Relaxed structures from a DFT study of the aqueous cleavage of the Si-O bond of SiH2(OSiH3)-OSiH3 (a cluster model of hydrogen silsesquioxane) by HF with H3O⁺; 3 further explicit waters, its parts already together

They can include metastable forms and fragments. Learned potentials proposed many of the starting structures.

The reactants' complex (1 F, 18 H, 6 O and 3 Si atoms, charge +1, singlet), relaxed in B3LYP-D4 in a continuum of water:
28
pbc="F F F"
Si 3.322 1.451 0.801
O 1.8 0.785 1.019
Si 1.168 -0.581 1.713
O 0.477 -1.483 0.523
Si 0.963 -2.279 -0.863
F -0.544 0.662 -2.541
O -2.249 1.633 0.869
O -2.331 -1.05 0.468
O -2.482 -0.643 -2.171
O -0.166 2.036 -0.432
H 4.322 0.359 0.822
H 3.584 2.417 1.89
H 3.304 2.134 -0.51
H 0.095 -0.189 2.639
H 2.268 -1.329 2.354
H 1.819 -1.379 -1.668
H -0.261 -2.649 -1.6
H 1.725 -3.488 -0.475
H -1.438 0.072 -2.387
H -0.278 1.506 -1.285
H -2.145 1.868 1.805
H -2.361 0.648 0.845
H -1.412 -1.361 0.604
H -2.905 -1.683 0.927
H -3.283 -0.133 -2.376
H -2.517 -0.84 -1.192
H 0.58 1.622 0.076
H -1.054 1.895 0.145

The products' complex (1 F, 18 H, 6 O and 3 Si atoms, charge +1, singlet), relaxed in B3LYP-D4 in a continuum of water:
28
pbc="F F F"
Si 0.139 -0.147 -3.435
O 0.452 0.628 -1.991
Si 1.627 0.793 -0.861
O -0.125 -1.256 0.602
Si -0.152 -2.737 -0.159
F 2.701 1.857 -1.457
O -1.864 2.064 -1.032
O 1.152 -0.597 2.855
O -0.765 1.409 3.091
O -1.964 0.526 1.017
H 0.885 -1.426 -3.462
H 0.571 0.726 -4.549
H -1.319 -0.384 -3.495
H 2.376 -0.458 -0.671
H 1.068 1.413 0.345
H -0.989 -2.547 -1.362
H -0.742 -3.773 0.724
H 1.222 -3.138 -0.542
H -1.315 -0.218 0.78
H 0.399 -1.122 1.44
H -1.062 1.729 -1.479
H -1.678 2.996 -0.834
H 2.081 -0.341 2.726
H 1.164 -1.238 3.584
H -0.003 0.783 3.097
H -0.375 2.292 2.994
H -1.535 0.974 1.843
H -1.947 1.19 0.234

An intermediate (1 F, 18 H, 6 O and 3 Si atoms, charge +1, singlet), relaxed in B3LYP-D4 in a continuum of water:
28
pbc="F F F"
Si 1.334 1.314 -1.831
O 0.862 0.45 -0.494
Si 0.363 0.917 1.046
O 1.075 -0.572 1.821
Si 2.624 -0.741 2.399
F -0.408 2.413 0.347
O -0.285 -2.574 1.397
O -0.595 -1.834 -1.057
O -2.575 2.068 -0.91
O -2.673 -0.21 -1.848
H 0.159 1.827 -2.574
H 2.207 2.442 -1.43
H 2.086 0.376 -2.696
H 1.271 1.806 1.802
H -0.985 0.478 1.453
H 2.838 -2.18 2.678
H 3.605 -0.269 1.392
H 2.796 0.045 3.645
H -1.715 2.23 -0.396
H -1.119 -2.55 1.899
H -0.508 -2.439 0.411
H 0.316 -1.697 1.657
H -0.27 -2.43 -1.751
H 0.072 -1.11 -0.977
H -3.316 2.167 -0.286
H -2.588 1.056 -1.307
H -1.942 -0.821 -1.574
H -2.628 -0.163 -2.817

An intermediate (1 F, 18 H, 6 O and 3 Si atoms, charge +1, singlet), relaxed in B3LYP-D4 in a continuum of water:
28
pbc="F F F"
Si -0.957 3.52 0.867
O -0.675 1.971 0.337
Si -1.019 -0.179 1.336
O 0.623 -0.295 1.121
Si 1.901 0.749 1.404
F -1.325 -1.667 2.004
O 0.035 1.485 -2.144
O -0.505 -3.996 0.507
O 0.073 -1.288 -2.712
O 1.076 -2.343 -0.587
H 0.278 4.335 0.762
H -1.373 3.406 2.281
H -2.03 4.158 0.065
H -1.783 -0.291 0.092
H -1.435 0.716 2.419
H 1.515 1.735 2.436
H 3.018 -0.093 1.888
H 2.29 1.421 0.148
H 0.442 -3.08 -0.216
H 0.057 0.522 -2.34
H 0.944 1.79 -2.289
H -0.409 1.814 -0.623
H -0.969 -3.396 1.123
H -1.197 -4.347 -0.078
H -0.836 -1.59 -2.879
H 0.561 -1.483 -3.53
H 0.684 -1.983 -1.461
H 1.017 -1.591 0.067
